Relaxed structures: Pm-3m HoMg(110) on Pm-3m TbMg(110)

2 cells of HoMg(110) on 2 of TbMg(110), with [1-1-1] along [1-11]; the film is strained by +0.7% and +0.7% in the plane and −0.2% along its normal. The learned potential PET-MAD placed the film on the substrate, for up to three pairs of terminations. DFT then relaxed up to 6 Å on each side of the interface, with the rest of the substrate held and the rest of the film rigid, and the same atoms of each slab alone.

The interface (10 Ho, 20 Mg and 10 Tb atoms), relaxed in r2SCAN+rVV10:
40
Lattice="3.7885 5.3577 0 -3.7885 5.3577 0 0 0 38.4" pbc="T T F"
Mg -1.896 8.027 7.108
Mg 1.893 8.027 7.108
Tb -0.001 5.347 7.266
Tb -0.001 10.705 7.266
Tb -0.005 2.677 9.781
Tb -0.005 8.035 9.781
Mg -1.895 5.358 9.868
Mg 1.894 5.358 9.868
Tb 0 0 12.502
Mg -1.894 2.679 12.502
Mg 1.894 2.679 12.502
Tb 0 5.358 12.502
Tb 0 2.678 15.201
Mg -1.89 5.359 15.189
Mg 1.892 5.358 15.19
Tb 0.002 8.04 15.202
Tb 0.003 0.004 17.852
Mg -1.889 2.685 17.879
Mg 1.892 2.687 17.877
Tb 0 5.368 17.854
Ho 0.004 2.689 20.547
Mg -1.894 5.365 20.54
Mg 1.899 5.368 20.538
Ho 0 8.044 20.545
Ho 0.002 0.015 23.184
Mg -1.893 2.694 23.195
Mg 1.899 2.693 23.197
Ho 0.004 5.371 23.182
Ho 0.003 2.697 25.857
Mg -1.891 5.376 25.857
Mg 1.898 5.376 25.857
Ho 0.003 8.055 25.857
Mg -1.891 2.697 28.493
Mg 1.898 2.697 28.493
Ho -0.001 0.017 28.578
Ho -0.001 5.374 28.578
Ho 0.003 2.686 31.094
Ho 0.003 8.044 31.094
Mg -1.892 5.366 31.252
Mg 1.896 5.366 31.252

The strained slab of Pm-3m HoMg(110) alone (10 Ho and 10 Mg atoms), relaxed in r2SCAN+rVV10:
20
Lattice="3.7885 5.3577 0 -3.7885 5.3577 0 0 0 24" pbc="T T F"
Mg -1.892 5.375 6.617
Mg 1.901 5.374 6.617
Ho 0.004 2.697 6.878
Ho 0.005 8.052 6.878
Ho 0.005 0.019 9.269
Ho 0.004 5.376 9.267
Mg -1.89 2.697 9.419
Mg 1.899 2.698 9.418
Ho 0.005 2.7 11.998
Mg -1.89 5.379 11.998
Mg 1.899 5.379 11.998
Ho 0.004 8.058 11.998
Mg -1.89 2.7 14.634
Mg 1.899 2.7 14.634
Ho 0 0.02 14.719
Ho 0 5.378 14.719
Ho 0.004 2.69 17.235
Ho 0.004 8.048 17.235
Mg -1.891 5.37 17.393
Mg 1.897 5.37 17.393
